Relaxed structures from a DFT study of these cases:
- tricarbonyl(trimethylenemethane)ruthenium adsorbed on a full inhibitor layer of diethyl sulfide (bound by Et2S → C4H9S* + ½ H2; 2.7 per nm²) on bare Cu(111)
- the reaction Ru(tmm)(CO)3 → Ru(tmm)(CO)2* + CO* (Ru(tmm)(CO)3 = tricarbonyl(trimethylenemethane)ruthenium) at a full inhibitor layer of diethyl sulfide (bound by Et2S → C4H9S* + ½ H2; 2.7 per nm²) on bare Cu(111)
- the reaction [C4H9S]* + Ru(tmm)(CO)3 → [C4H9S]Ru(tmm)(CO)2* + CO (Ru(tmm)(CO)3 = tricarbonyl(trimethylenemethane)ruthenium) at a full inhibitor layer of diethyl sulfide (bound by Et2S → C4H9S* + ½ H2; 2.7 per nm²) on bare Cu(111)
- tricarbonyl(trimethylenemethane)ruthenium adsorbed on a full inhibitor layer of diethyl sulfide (bound by Et2S → C4H9S* + ½ H2; 2.7 per nm²), less one molecule per cell, on bare Cu(111)
- the reaction Ru(tmm)(CO)3 → Ru(tmm)(CO)2* + CO* (Ru(tmm)(CO)3 = tricarbonyl(trimethylenemethane)ruthenium) at a full inhibitor layer of diethyl sulfide (bound by Et2S → C4H9S* + ½ H2; 2.7 per nm²), less one molecule per cell, on bare Cu(111)

They can include metastable forms and reference structures, such as a clean host or a free molecule. Learned potentials proposed many of the starting structures, and made any amorphous part.

A slab (C23Cu108H42O3RuS4), relaxed in r2SCAN+rVV10 with the first 54 atoms held:
181
Lattice="13.0813 0 0 -6.5407 11.3288 0 0 0 30" pbc="T T F"
Cu 2.907 0 6
Cu 7.267 0 6
Cu 11.628 0 6
Cu 0.727 1.259 6
Cu 5.087 1.259 6
Cu 9.448 1.259 6
Cu -1.454 2.518 6
Cu 2.907 2.518 6
Cu 7.267 2.518 6
Cu 0.727 3.776 6
Cu 5.087 3.776 6
Cu 9.448 3.776 6
Cu -1.454 5.035 6
Cu 2.907 5.035 6
Cu 7.267 5.035 6
Cu -3.634 6.294 6
Cu 0.727 6.294 6
Cu 5.087 6.294 6
Cu -1.454 7.553 6
Cu 2.907 7.553 6
Cu 7.267 7.553 6
Cu -3.634 8.811 6
Cu 0.727 8.811 6
Cu 5.087 8.811 6
Cu -5.814 10.07 6
Cu -1.453 10.07 6
Cu 2.907 10.07 6
Cu 1.454 0 8.056
Cu 5.814 0 8.056
Cu 10.174 0 8.056
Cu -0.727 1.259 8.056
Cu 3.634 1.259 8.056
Cu 7.994 1.259 8.056
Cu 1.454 2.518 8.056
Cu 5.814 2.518 8.056
Cu 10.174 2.518 8.056
Cu -0.727 3.776 8.056
Cu 3.634 3.776 8.056
Cu 7.994 3.776 8.056
Cu -2.907 5.035 8.056
Cu 1.454 5.035 8.056
Cu 5.814 5.035 8.056
Cu -0.727 6.294 8.056
Cu 3.634 6.294 8.056
Cu 7.994 6.294 8.056
Cu -2.907 7.553 8.056
Cu 1.454 7.553 8.056
Cu 5.814 7.553 8.056
Cu -5.087 8.811 8.056
Cu -0.727 8.811 8.056
Cu 3.634 8.811 8.056
Cu -2.907 10.07 8.056
Cu 1.454 10.07 8.056
Cu 5.814 10.07 8.056
Cu 0.005 0.003 10.106
Cu 2.161 1.249 10.096
Cu 6.541 1.248 10.071
Cu 10.897 1.247 10.079
Cu 0.014 2.516 10.148
Cu 4.351 2.506 10.073
Cu 8.722 2.516 10.094
Cu 2.153 3.766 10.109
Cu 6.542 3.782 10.109
Cu 10.874 3.759 10.109
Cu 0 4.999 10.109
Cu 4.347 5.023 10.082
Cu 8.707 4.996 10.139
Cu -2.185 6.286 10.1
Cu 2.167 6.279 10.079
Cu 6.539 6.267 10.108
Cu -0.034 7.532 10.103
Cu 8.719 7.541 10.099
Cu 4.363 7.56 10.109
Cu -2.18 8.814 10.15
Cu 2.18 8.811 10.096
Cu 6.505 8.802 10.094
Cu -4.365 10.038 10.103
Cu 4.345 10.042 10.128
Cu -0.017 10.06 10.093
Cu -2.175 11.308 10.1
Cu 2.184 11.301 10.107
Cu 7.264 0.03 12.103
Cu 11.62 0.008 12.089
Cu 9.453 1.241 12.102
Cu 5.089 1.29 12.101
Cu 2.941 2.508 12.09
Cu 7.245 2.492 12.084
Cu 11.617 2.481 12.104
Cu 5.064 3.771 12.114
Cu -1.454 4.997 12.099
Cu 2.911 5.032 12.115
Cu 0.721 6.288 12.112
Cu 5.045 6.275 12.108
Cu 9.433 6.258 12.091
Cu 2.876 7.509 12.096
Cu 7.238 7.54 12.087
Cu 0.71 8.784 12.07
Cu 7.251 10.042 12.104
Cu -3.631 11.301 12.078
Cu 0.721 1.2 12.225
Cu 7.197 5.039 12.241
Cu -1.466 7.484 12.199
Cu -3.698 8.795 12.191
Cu 2.843 10.075 12.217
Cu -1.4 10.154 12.232
Cu 9.467 3.717 12.275
Cu 0.75 3.811 12.298
Cu 5.084 8.79 12.264
S -2.315 8.412 14.114
C 9.027 3.593 14.241
C 4.85 9.139 14.224
C -1.284 9.865 14.228
S 1.381 1.791 14.324
C 0.893 3.528 14.289
H 8.377 2.728 14.406
S 7.991 5.058 14.395
S 3.086 9.505 14.419
H -0.28 9.544 14.526
H 5.357 10.079 14.459
H -0.143 3.57 14.636
H 5.199 3.844 14.654
H 7.7 0.363 14.803
H -0.585 6.114 14.838
H -2.848 11.228 14.839
H 10.198 0.435 14.92
H 2.856 4.249 14.852
H 4.787 7.095 14.933
H 1.577 5.438 15.036
H 6.381 7.859 15.012
H -5.538 10.342 15.029
H 5.32 0.504 15.089
H 10.771 2.677 15.093
H -2.229 4.433 15.053
C -1.842 10.935 15.146
C 10.182 3.589 15.226
C 1.813 4.378 15.152
C 5.308 8.032 15.153
H 12.434 0.979 15.31
H 6.35 2.653 15.256
C 5.843 3.589 15.502
C 3.091 11.006 15.471
H -2.931 6.656 15.568
C -2.122 7.388 15.636
C 8.219 0.147 15.744
C 0.388 0.998 15.656
C -0.757 6.744 15.715
H 0.042 7.489 15.746
C 6.828 4.702 15.78
C -5.628 10.933 15.947
H 6.32 5.651 15.959
H 1.737 4.128 16.22
H 5.136 8.277 16.211
H -1.879 10.619 16.199
H 8.234 1.064 16.339
H 9.852 3.624 16.275
H 1.102 10.724 16.287
H 5.204 3.411 16.371
H 3.624 10.75 16.39
H -4.644 10.97 16.415
H 0.46 1.653 16.527
H -2.333 8.053 16.476
H 7.46 4.49 16.648
H -0.673 6.12 16.61
H 6.769 10.404 16.616
O 8.136 7.622 17.232
O 3.931 5.689 17.636
C 7.278 7.516 17.981
C 4.673 6.323 18.233
O 4.616 10.069 18.804
C 5.094 9.041 18.972
Ru 5.899 7.341 19.296
H 7.855 5.484 20.241
H 6.19 4.725 20.41
C 6.797 5.622 20.424
H 8.212 7.835 20.895
C 7.146 7.921 21.065
C 6.375 6.728 21.226
H 4.311 6.059 21.296
C 4.96 6.926 21.289
H 6.815 8.827 21.556
H 4.579 7.81 21.785

A slab (C23Cu108H42O3RuS4), relaxed in r2SCAN+rVV10 with the first 54 atoms held:
181
Lattice="13.0813 0 0 -6.5407 11.3288 0 0 0 30" pbc="T T F"
Cu 2.907 0 6
Cu 7.267 0 6
Cu 11.628 0 6
Cu 0.727 1.259 6
Cu 5.087 1.259 6
Cu 9.448 1.259 6
Cu -1.454 2.518 6
Cu 2.907 2.518 6
Cu 7.267 2.518 6
Cu 0.727 3.776 6
Cu 5.087 3.776 6
Cu 9.448 3.776 6
Cu -1.454 5.035 6
Cu 2.907 5.035 6
Cu 7.267 5.035 6
Cu -3.634 6.294 6
Cu 0.727 6.294 6
Cu 5.087 6.294 6
Cu -1.454 7.553 6
Cu 2.907 7.553 6
Cu 7.267 7.553 6
Cu -3.634 8.811 6
Cu 0.727 8.811 6
Cu 5.087 8.811 6
Cu -5.814 10.07 6
Cu -1.453 10.07 6
Cu 2.907 10.07 6
Cu 1.454 0 8.056
Cu 5.814 0 8.056
Cu 10.174 0 8.056
Cu -0.727 1.259 8.056
Cu 3.634 1.259 8.056
Cu 7.994 1.259 8.056
Cu 1.454 2.518 8.056
Cu 5.814 2.518 8.056
Cu 10.174 2.518 8.056
Cu -0.727 3.776 8.056
Cu 3.634 3.776 8.056
Cu 7.994 3.776 8.056
Cu -2.907 5.035 8.056
Cu 1.454 5.035 8.056
Cu 5.814 5.035 8.056
Cu -0.727 6.294 8.056
Cu 3.634 6.294 8.056
Cu 7.994 6.294 8.056
Cu -2.907 7.553 8.056
Cu 1.454 7.553 8.056
Cu 5.814 7.553 8.056
Cu -5.087 8.811 8.056
Cu -0.727 8.811 8.056
Cu 3.634 8.811 8.056
Cu -2.907 10.07 8.056
Cu 1.454 10.07 8.056
Cu 5.814 10.07 8.056
Cu 10.891 1.237 10.084
Cu 2.176 1.267 10.138
Cu 6.527 1.253 10.072
Cu 0.008 2.493 10.106
Cu 4.332 2.511 10.108
Cu 8.716 2.513 10.088
Cu 2.184 3.762 10.094
Cu 6.544 3.784 10.11
Cu 10.877 3.757 10.089
Cu -0.007 5.018 10.072
Cu 4.352 5.026 10.084
Cu 8.72 5.001 10.145
Cu -2.199 6.29 10.122
Cu 2.172 6.283 10.078
Cu 6.543 6.271 10.102
Cu -0.035 7.536 10.098
Cu 8.723 7.536 10.101
Cu 4.366 7.565 10.122
Cu -2.173 8.81 10.149
Cu 2.176 8.808 10.098
Cu 6.51 8.799 10.08
Cu 4.336 10.042 10.119
Cu -4.357 10.057 10.093
Cu -0.027 10.063 10.099
Cu -6.536 11.325 10.092
Cu -2.181 11.312 10.122
Cu 2.169 11.298 10.104
Cu 7.241 0.03 12.102
Cu 9.44 1.216 12.092
Cu 5.078 1.294 12.117
Cu 7.238 2.496 12.094
Cu 11.641 2.468 12.101
Cu 0.714 3.788 12.092
Cu 5.091 3.796 12.118
Cu -1.43 4.983 12.087
Cu 2.91 5.055 12.109
Cu 0.725 6.27 12.108
Cu 5.059 6.293 12.123
Cu 2.88 7.52 12.108
Cu 7.234 7.551 12.081
Cu -3.672 8.807 12.146
Cu 0.704 8.779 12.067
Cu 7.273 10.029 12.071
Cu -3.633 11.309 12.121
Cu 5.073 11.315 12.083
Cu 0.683 1.219 12.204
Cu 9.498 3.647 12.218
Cu 7.215 5.037 12.222
Cu 9.445 6.282 12.151
Cu -1.448 7.48 12.211
Cu 2.816 10.059 12.216
Cu 2.923 2.583 12.251
Cu 5.093 8.808 12.271
Cu -1.427 10.138 12.268
S 8.536 5.32 14.097
C 5.011 9.66 14.108
H 5.303 10.726 14.105
C 2.37 2.762 14.191
C 9.301 3.715 14.232
S -2.155 8.273 14.234
C -1.189 9.779 14.243
S 1.56 1.165 14.316
H 1.585 3.519 14.334
H -0.145 9.503 14.43
S 3.234 9.714 14.454
H 8.542 3.001 14.565
H 7.67 0.475 14.699
H -1.793 4.402 14.759
H 0.01 6.254 14.839
H 10.127 0.704 14.856
H 3.974 3.931 14.988
H 6.877 9.024 14.959
H 4.255 2.198 15.101
H 10.997 2.701 15.067
C 10.535 3.691 15.113
H 5.718 5.333 15.054
H -2.74 11.021 15.099
H 5.417 0.387 15.164
C 3.493 2.973 15.189
H 5.553 7.887 15.229
C 5.808 8.949 15.189
C -1.687 10.785 15.261
O 2.992 6.238 15.371
C 3.076 11.255 15.433
H 12.618 0.725 15.519
C 8.164 0.283 15.658
C 7.721 5.761 15.697
H -2.343 6.444 15.719
H 7.604 6.845 15.672
C -0.212 6.875 15.712
C -1.664 7.298 15.724
H 0.46 7.737 15.682
C 0.464 1.228 15.801
H 6.541 3.95 15.77
C 6.406 5.032 15.849
H 0.236 2.286 15.956
H 3.131 2.988 16.228
H 10.32 3.908 16.171
H 5.641 9.382 16.185
H 1.087 10.815 16.173
H 8.086 1.189 16.264
H -1.566 10.433 16.296
H 3.608 11.094 16.376
H 8.441 5.51 16.481
C 3.166 6.492 16.47
H 0.025 6.303 16.614
H -1.908 7.927 16.584
H 5.941 5.246 16.815
H -5.191 10.865 16.812
C 1.103 0.579 17.016
H 2.024 1.09 17.302
H 0.417 0.604 17.868
H 3.595 3.994 18.266
H 1.3 4.878 18.279
Ru 3.373 6.84 18.347
C 5.181 7.455 18.315
O 6.283 7.767 18.35
C 2.53 8.552 18.31
O 2.006 9.571 18.327
C 3.86 4.749 18.997
C 1.611 5.62 19.004
H 4.838 4.648 19.451
H 0.821 6.2 19.465
C 2.82 5.394 19.737
C 3.246 6.486 20.557
H 4.208 6.422 21.049
H 2.496 7.089 21.053

A slab (C23Cu108H42O3RuS4), relaxed in r2SCAN+rVV10 with the first 54 atoms held:
181
Lattice="13.0813 0 0 -6.5407 11.3288 0 0 0 30" pbc="T T F"
Cu 2.907 0 6
Cu 7.267 0 6
Cu 11.628 0 6
Cu 0.727 1.259 6
Cu 5.087 1.259 6
Cu 9.448 1.259 6
Cu -1.454 2.518 6
Cu 2.907 2.518 6
Cu 7.267 2.518 6
Cu 0.727 3.776 6
Cu 5.087 3.776 6
Cu 9.448 3.776 6
Cu -1.454 5.035 6
Cu 2.907 5.035 6
Cu 7.267 5.035 6
Cu -3.634 6.294 6
Cu 0.727 6.294 6
Cu 5.087 6.294 6
Cu -1.454 7.553 6
Cu 2.907 7.553 6
Cu 7.267 7.553 6
Cu -3.634 8.811 6
Cu 0.727 8.811 6
Cu 5.087 8.811 6
Cu -5.814 10.07 6
Cu -1.453 10.07 6
Cu 2.907 10.07 6
Cu 1.454 0 8.056
Cu 5.814 0 8.056
Cu 10.174 0 8.056
Cu -0.727 1.259 8.056
Cu 3.634 1.259 8.056
Cu 7.994 1.259 8.056
Cu 1.454 2.518 8.056
Cu 5.814 2.518 8.056
Cu 10.174 2.518 8.056
Cu -0.727 3.776 8.056
Cu 3.634 3.776 8.056
Cu 7.994 3.776 8.056
Cu -2.907 5.035 8.056
Cu 1.454 5.035 8.056
Cu 5.814 5.035 8.056
Cu -0.727 6.294 8.056
Cu 3.634 6.294 8.056
Cu 7.994 6.294 8.056
Cu -2.907 7.553 8.056
Cu 1.454 7.553 8.056
Cu 5.814 7.553 8.056
Cu -5.087 8.811 8.056
Cu -0.727 8.811 8.056
Cu 3.634 8.811 8.056
Cu -2.907 10.07 8.056
Cu 1.454 10.07 8.056
Cu 5.814 10.07 8.056
Cu 2.189 6.281 10.036
Cu 6.548 1.248 10.097
Cu 10.897 1.246 10.073
Cu 2.168 1.252 10.101
Cu 0.009 2.498 10.099
Cu 4.339 2.519 10.118
Cu 8.695 2.512 10.078
Cu 6.525 3.748 10.122
Cu -2.176 3.8 10.1
Cu 2.185 3.759 10.143
Cu -0.022 5.026 10.063
Cu 4.351 5.006 10.093
Cu 8.706 5.035 10.103
Cu -2.201 6.283 10.142
Cu 6.545 6.287 10.1
Cu -0.022 7.573 10.094
Cu 4.347 7.57 10.106
Cu -2.2 8.803 10.139
Cu 6.532 8.771 10.121
Cu -4.368 10.042 10.095
Cu -0.009 10.041 10.065
Cu 4.365 10.047 10.135
Cu -2.177 11.305 10.079
Cu 2.174 11.296 10.095
Cu 6.521 11.321 10.108
Cu -4.356 7.558 10.164
Cu 2.149 8.779 10.21
Cu 0.763 6.289 11.981
Cu 5.097 6.277 12.044
Cu 11.583 0.082 12.147
Cu 5.076 1.236 12.057
Cu 9.434 1.264 12.055
Cu -1.477 2.559 12.075
Cu 0.687 3.808 12.098
Cu 9.466 3.757 12.076
Cu 2.869 5.042 12.14
Cu 7.257 4.995 12.122
Cu 7.27 10.06 12.066
Cu -3.621 11.301 12.063
Cu 0.736 11.295 12.118
Cu 0.682 1.25 12.161
Cu 7.291 2.457 12.222
Cu 5.05 3.755 12.177
Cu 9.461 6.216 12.194
Cu -1.455 7.547 12.165
Cu 2.932 7.469 12.196
Cu 7.249 7.508 12.214
Cu 2.88 10.04 12.178
Cu -1.456 10.076 12.172
Cu 2.898 2.47 12.259
Cu -1.406 5.073 12.317
Cu 5.126 8.776 12.25
Cu -3.626 8.866 12.298
Cu 0.664 8.757 12.388
C -0.072 10.29 13.598
C 3.098 6.064 13.988
H 3.221 4.98 14.137
C 2.697 2.051 14.222
C 7.131 2.577 14.23
H 4.064 6.508 14.236
S 8.489 7.022 14.184
C 5.411 9.288 14.203
S 4.219 10.624 14.167
S 6.078 4.026 14.252
Ru -0.104 6.571 14.321
C -3.597 8.498 14.302
H 2.213 8.621 14.298
H 6.396 9.756 14.304
S 1.134 1.124 14.372
H -2.568 8.167 14.448
H 4.035 0.372 14.53
C -1.337 5.166 14.521
H 6.581 1.701 14.574
H 9.128 1.956 14.651
H 2.476 3.021 14.679
H 0.279 3.291 14.685
H 8.923 3.693 14.689
O -0.104 10.474 14.761
H 4.726 1.932 14.881
H -0.943 2.073 14.924
C 2.065 6.561 14.921
C 3.813 1.348 14.965
C 8.445 2.751 14.96
C 1.701 7.924 14.957
O -1.984 4.359 15.07
C 0.078 2.343 15.189
H 5.736 7.397 15.164
C 5.191 8.323 15.35
H -5.038 9.791 15.31
C -4.022 9.414 15.421
H 4.136 8.081 15.479
H -3.357 10.272 15.467
H 10.616 1.128 15.732
H 1.504 4.634 15.704
H 7.317 5.694 15.73
C -0.848 7.598 15.669
H 4.194 3.852 15.789
C 1.3 5.696 15.762
C 10.693 0.05 15.867
C 5.205 4.24 15.905
C 8.03 6.496 15.906
H 1.35 8.37 15.879
H 3.591 1.203 16.032
H 5.134 5.321 16.046
H 8.359 2.712 16.054
H 2.046 11.021 16.185
H 7.495 7.352 16.315
H 5.552 8.731 16.304
H 5.129 11.158 16.304
H -3.946 8.917 16.396
H 9.597 5.126 16.505
O -1.196 8.201 16.592
C 0.297 2.426 16.685
C 2.998 10.849 16.692
H 1.022 6.039 16.753
C 9.157 6.068 16.817
H 6.062 2.498 16.861
H 1.34 2.652 16.92
H -3.134 6.816 16.867
H 3.094 9.779 16.874
H -0.324 3.223 17.102
C 5.922 3.563 17.054
H 0.039 1.488 17.179
H 6.899 4.008 17.244
H 9.507 0.031 17.658
H 8.758 5.947 17.829
H 5.321 3.661 17.962

A slab (C23Cu108H42O3RuS4), relaxed in r2SCAN+rVV10 with the first 54 atoms held:
181
Lattice="13.0813 0 0 -6.5407 11.3288 0 0 0 30" pbc="T T F"
Cu 2.907 0 6
Cu 7.267 0 6
Cu 11.628 0 6
Cu 0.727 1.259 6
Cu 5.087 1.259 6
Cu 9.448 1.259 6
Cu -1.454 2.518 6
Cu 2.907 2.518 6
Cu 7.267 2.518 6
Cu 0.727 3.776 6
Cu 5.087 3.776 6
Cu 9.448 3.776 6
Cu -1.454 5.035 6
Cu 2.907 5.035 6
Cu 7.267 5.035 6
Cu -3.634 6.294 6
Cu 0.727 6.294 6
Cu 5.087 6.294 6
Cu -1.454 7.553 6
Cu 2.907 7.553 6
Cu 7.267 7.553 6
Cu -3.634 8.811 6
Cu 0.727 8.811 6
Cu 5.087 8.811 6
Cu -5.814 10.07 6
Cu -1.453 10.07 6
Cu 2.907 10.07 6
Cu 1.454 0 8.056
Cu 5.814 0 8.056
Cu 10.174 0 8.056
Cu -0.727 1.259 8.056
Cu 3.634 1.259 8.056
Cu 7.994 1.259 8.056
Cu 1.454 2.518 8.056
Cu 5.814 2.518 8.056
Cu 10.174 2.518 8.056
Cu -0.727 3.776 8.056
Cu 3.634 3.776 8.056
Cu 7.994 3.776 8.056
Cu -2.907 5.035 8.056
Cu 1.454 5.035 8.056
Cu 5.814 5.035 8.056
Cu -0.727 6.294 8.056
Cu 3.634 6.294 8.056
Cu 7.994 6.294 8.056
Cu -2.907 7.553 8.056
Cu 1.454 7.553 8.056
Cu 5.814 7.553 8.056
Cu -5.087 8.811 8.056
Cu -0.727 8.811 8.056
Cu 3.634 8.811 8.056
Cu -2.907 10.07 8.056
Cu 1.454 10.07 8.056
Cu 5.814 10.07 8.056
Cu 6.562 1.248 10.122
Cu 10.898 1.231 10.076
Cu 2.174 1.258 10.108
Cu -0.001 2.501 10.096
Cu 4.357 2.516 10.115
Cu 8.689 2.509 10.085
Cu 2.156 3.734 10.109
Cu 6.524 3.746 10.124
Cu 10.893 3.775 10.066
Cu 0.009 5.012 10.131
Cu 4.355 4.994 10.078
Cu 8.708 5.04 10.099
Cu -2.201 6.299 10.126
Cu 2.151 6.275 10.076
Cu 6.534 6.282 10.085
Cu -0.016 7.534 10.117
Cu 4.337 7.547 10.082
Cu 8.715 7.559 10.137
Cu -2.197 8.777 10.126
Cu 2.151 8.803 10.111
Cu 6.525 8.78 10.087
Cu -4.358 10.045 10.078
Cu 0.002 10.042 10.116
Cu 4.361 10.041 10.113
Cu -2.175 11.303 10.076
Cu 2.17 11.305 10.088
Cu 6.516 11.322 10.107
Cu 2.883 5.027 12.047
Cu 7.259 10.053 12.044
Cu 5.093 1.212 12.074
Cu 9.437 1.267 12.056
Cu 11.573 2.523 12.065
Cu 9.45 3.77 12.074
Cu -1.471 5.012 12.104
Cu 7.265 5.039 12.099
Cu 5.033 6.26 12.056
Cu 2.876 7.523 12.092
Cu 7.223 7.52 12.14
Cu 2.887 10.024 12.12
Cu -1.455 10.055 12.114
Cu -3.632 11.324 12.068
Cu 11.583 0.033 12.164
Cu 0.691 1.202 12.152
Cu 2.971 2.5 12.186
Cu 0.678 3.751 12.198
Cu 5.065 3.789 12.227
Cu 0.726 6.263 12.204
Cu 9.452 6.268 12.196
Cu -1.421 7.53 12.205
Cu 5.087 8.709 12.179
Cu -3.624 8.885 12.233
Cu 0.723 11.283 12.152
Cu 7.282 2.515 12.255
Cu 0.717 8.743 12.251
C 1.145 11.221 13.916
S 1.05 2.494 14.145
C 5.527 9.081 14.112
C 2.826 2.656 14.189
S 8.509 7.146 14.163
C -3.776 8.732 14.244
H 6.54 9.475 14.189
S 4.439 10.492 14.184
C 7.215 2.826 14.262
S 6.166 4.276 14.286
H 2.853 6.274 14.316
H 3.067 3.677 14.479
H 9.112 3.846 14.517
H 3.38 0.613 14.636
C -1.186 6.064 14.588
Ru 0.127 7.406 14.626
H -2.763 8.517 14.557
H -4.898 10.588 14.639
H 6.646 1.999 14.683
H 9.18 2.112 14.732
H 4.663 1.78 14.834
H 5.897 7.12 14.833
H 2.657 8.734 14.841
C 8.567 2.994 14.934
O -1.915 5.208 14.892
C 3.592 1.621 14.988
C 2.008 6.114 14.98
O 1.395 11.314 15.033
C 5.316 7.99 15.141
C -0.798 8.979 15.06
H 1.802 5.08 15.214
H 4.278 7.683 15.217
C -4.421 9.761 15.174
H 11.025 1.192 15.352
C 1.887 8.467 15.546
O -1.18 9.966 15.53
C 11.443 0.217 15.612
H 12.532 0.297 15.584
H -0.807 2.752 15.579
C 0.235 3.042 15.716
H 0.256 4.128 15.727
H 8.618 5.388 15.766
H -5.178 9.318 15.828
H -3.652 10.196 15.816
H 4.35 3.981 15.86
C 8.443 6.452 15.899
H 8.518 3.113 16.023
C 5.329 4.447 15.952
C 1.705 7.113 15.951
H 3.407 1.651 16.069
H 5.179 5.52 16.08
H 5.656 8.279 16.146
H 1.584 9.249 16.228
H 7.422 6.596 16.254
H -2.615 7.035 16.457
C 0.534 6.897 16.74
H 0.936 1.368 16.914
H 6.308 2.779 16.924
C -3.628 7.062 16.853
H 3.285 11.008 16.938
C 4.374 11.054 16.946
C 0.856 2.455 16.966
H 0.252 5.885 17.01
H 1.856 2.859 17.131
C 6.103 3.836 17.101
H -3.865 8.094 17.103
H 4.755 10.062 17.188
H 7.05 4.347 17.275
H 0.226 7.669 17.436
H 11.222 0.409 17.743
H 0.248 2.713 17.838
H -3.635 6.484 17.781
H 5.506 3.91 18.013

A slab (C23Cu108H42O3RuS4), relaxed in r2SCAN+rVV10 with the first 54 atoms held:
181
Lattice="13.0813 0 0 -6.5407 11.3288 0 0 0 30" pbc="T T F"
Cu 2.907 0 6
Cu 7.267 0 6
Cu 11.628 0 6
Cu 0.727 1.259 6
Cu 5.087 1.259 6
Cu 9.448 1.259 6
Cu -1.454 2.518 6
Cu 2.907 2.518 6
Cu 7.267 2.518 6
Cu 0.727 3.776 6
Cu 5.087 3.776 6
Cu 9.448 3.776 6
Cu -1.454 5.035 6
Cu 2.907 5.035 6
Cu 7.267 5.035 6
Cu -3.634 6.294 6
Cu 0.727 6.294 6
Cu 5.087 6.294 6
Cu -1.454 7.553 6
Cu 2.907 7.553 6
Cu 7.267 7.553 6
Cu -3.634 8.811 6
Cu 0.727 8.811 6
Cu 5.087 8.811 6
Cu -5.814 10.07 6
Cu -1.453 10.07 6
Cu 2.907 10.07 6
Cu 1.454 0 8.056
Cu 5.814 0 8.056
Cu 10.174 0 8.056
Cu -0.727 1.259 8.056
Cu 3.634 1.259 8.056
Cu 7.994 1.259 8.056
Cu 1.454 2.518 8.056
Cu 5.814 2.518 8.056
Cu 10.174 2.518 8.056
Cu -0.727 3.776 8.056
Cu 3.634 3.776 8.056
Cu 7.994 3.776 8.056
Cu -2.907 5.035 8.056
Cu 1.454 5.035 8.056
Cu 5.814 5.035 8.056
Cu -0.727 6.294 8.056
Cu 3.634 6.294 8.056
Cu 7.994 6.294 8.056
Cu -2.907 7.553 8.056
Cu 1.454 7.553 8.056
Cu 5.814 7.553 8.056
Cu -5.087 8.811 8.056
Cu -0.727 8.811 8.056
Cu 3.634 8.811 8.056
Cu -2.907 10.07 8.056
Cu 1.454 10.07 8.056
Cu 5.814 10.07 8.056
Cu 2.156 1.238 10.102
Cu 6.547 1.258 10.146
Cu 10.898 1.256 10.063
Cu -0.001 2.524 10.133
Cu 4.361 2.497 10.082
Cu 8.694 2.521 10.111
Cu 10.88 3.749 10.09
Cu 2.159 3.767 10.096
Cu 6.54 3.766 10.115
Cu 0.007 5.002 10.094
Cu 4.359 5.05 10.099
Cu 8.712 5.025 10.147
Cu -2.199 6.295 10.11
Cu 2.159 6.292 10.106
Cu 8.71 7.548 10.133
Cu -0.006 7.562 10.102
Cu -2.188 8.776 10.105
Cu 2.158 8.799 10.094
Cu 6.529 8.767 10.113
Cu 4.358 10.029 10.083
Cu -4.349 10.052 10.069
Cu 0.016 10.06 10.126
Cu -2.171 11.319 10.072
Cu 2.155 11.319 10.095
Cu 6.539 11.319 10.065
Cu 6.52 6.277 10.159
Cu 4.351 7.533 10.166
Cu -1.461 4.989 12.045
Cu 7.271 10.053 12.043
Cu 5.066 11.297 12.045
Cu 2.935 0.003 12.101
Cu 0.748 1.164 12.148
Cu 9.451 1.226 12.062
Cu 2.892 2.508 12.069
Cu 11.586 2.479 12.12
Cu 5.03 3.779 12.069
Cu 2.886 5.033 12.089
Cu 0.688 6.242 12.103
Cu 2.841 7.566 12.139
Cu -1.446 10.039 12.059
Cu 2.926 10.067 12.087
Cu 5.054 1.249 12.158
Cu 7.245 2.532 12.218
Cu 9.49 3.739 12.193
Cu 7.224 5.013 12.168
Cu -3.619 6.28 12.171
Cu -1.404 7.507 12.198
Cu 7.247 7.526 12.193
Cu 5.104 8.849 12.199
Cu -3.599 8.892 12.155
Cu 0.744 8.861 12.236
Cu 7.318 0.02 12.257
Cu 0.783 3.775 12.317
Cu 5.021 6.266 12.322
S -0.324 1.937 13.998
H 0.276 6.194 14.046
C -0.361 7.099 14.008
H 2.304 7.472 14.079
C 1.739 8.414 14.052
C 5.067 1.649 14.154
C 9.465 3.415 14.186
S 8.613 7.319 14.178
C -3.777 8.954 14.153
C 0.701 3.351 14.34
S 7.708 3.694 14.349
C 5.129 6.5 14.341
Ru -0.852 11.174 14.325
C 7.55 0.231 14.428
H 9.668 2.369 14.416
C 0.372 8.271 14.44
H -5.668 9.968 14.426
S 4.99 8.283 14.453
H 2.292 9.223 14.513
O 4.751 2.681 14.618
H 6.154 6.219 14.597
H -1.286 6.901 14.552
H -2.776 8.923 14.582
H 2.421 2.117 14.739
H -1.69 4.182 14.68
H -2.955 5.391 14.744
H -4.244 10.984 14.698
H 0.105 4.122 14.836
C -4.653 9.979 14.84
O 8.54 0.44 15.027
C 10.357 4.353 14.974
H 3.112 5.927 14.951
H 11.968 0.022 15.082
C 1.887 2.957 15.186
H 4.357 4.714 15.216
C 4.154 5.781 15.248
H 2.587 3.781 15.278
C -0.242 9.236 15.333
C 12.495 0.889 15.49
H 0.403 0.571 15.821
H -1.13 8.821 15.807
H -4.732 9.812 15.924
C -1.787 11.22 15.947
H 6.728 2.195 15.985
H 8.033 5.867 15.967
C 8.304 6.923 15.967
C 7.109 3.212 16.064
H 10.3 4.215 16.058
H 0.461 9.583 16.088
H 1.59 2.661 16.202
H 6.266 3.881 16.241
C 5.182 8.787 16.231
H 10.693 1.774 16.26
H 4.241 6.101 16.297
H 7.431 7.504 16.26
H 6.021 9.482 16.295
H 3.588 10.261 16.262
C 11.714 1.582 16.582
H -2.703 6.652 16.553
C -3.583 7.226 16.847
H 5.466 7.869 16.75
H -3.323 8.286 16.82
H 3.096 8.649 16.776
C 3.91 9.374 16.811
H -0.906 2.531 16.861
H 8.976 2.629 16.981
O -2.317 11.25 16.976
C 8.134 3.292 17.173
H 8.512 4.3 17.341
H 11.679 0.95 17.474
H -3.818 6.974 17.885
H 4.07 9.664 17.854
H 7.658 2.954 18.098
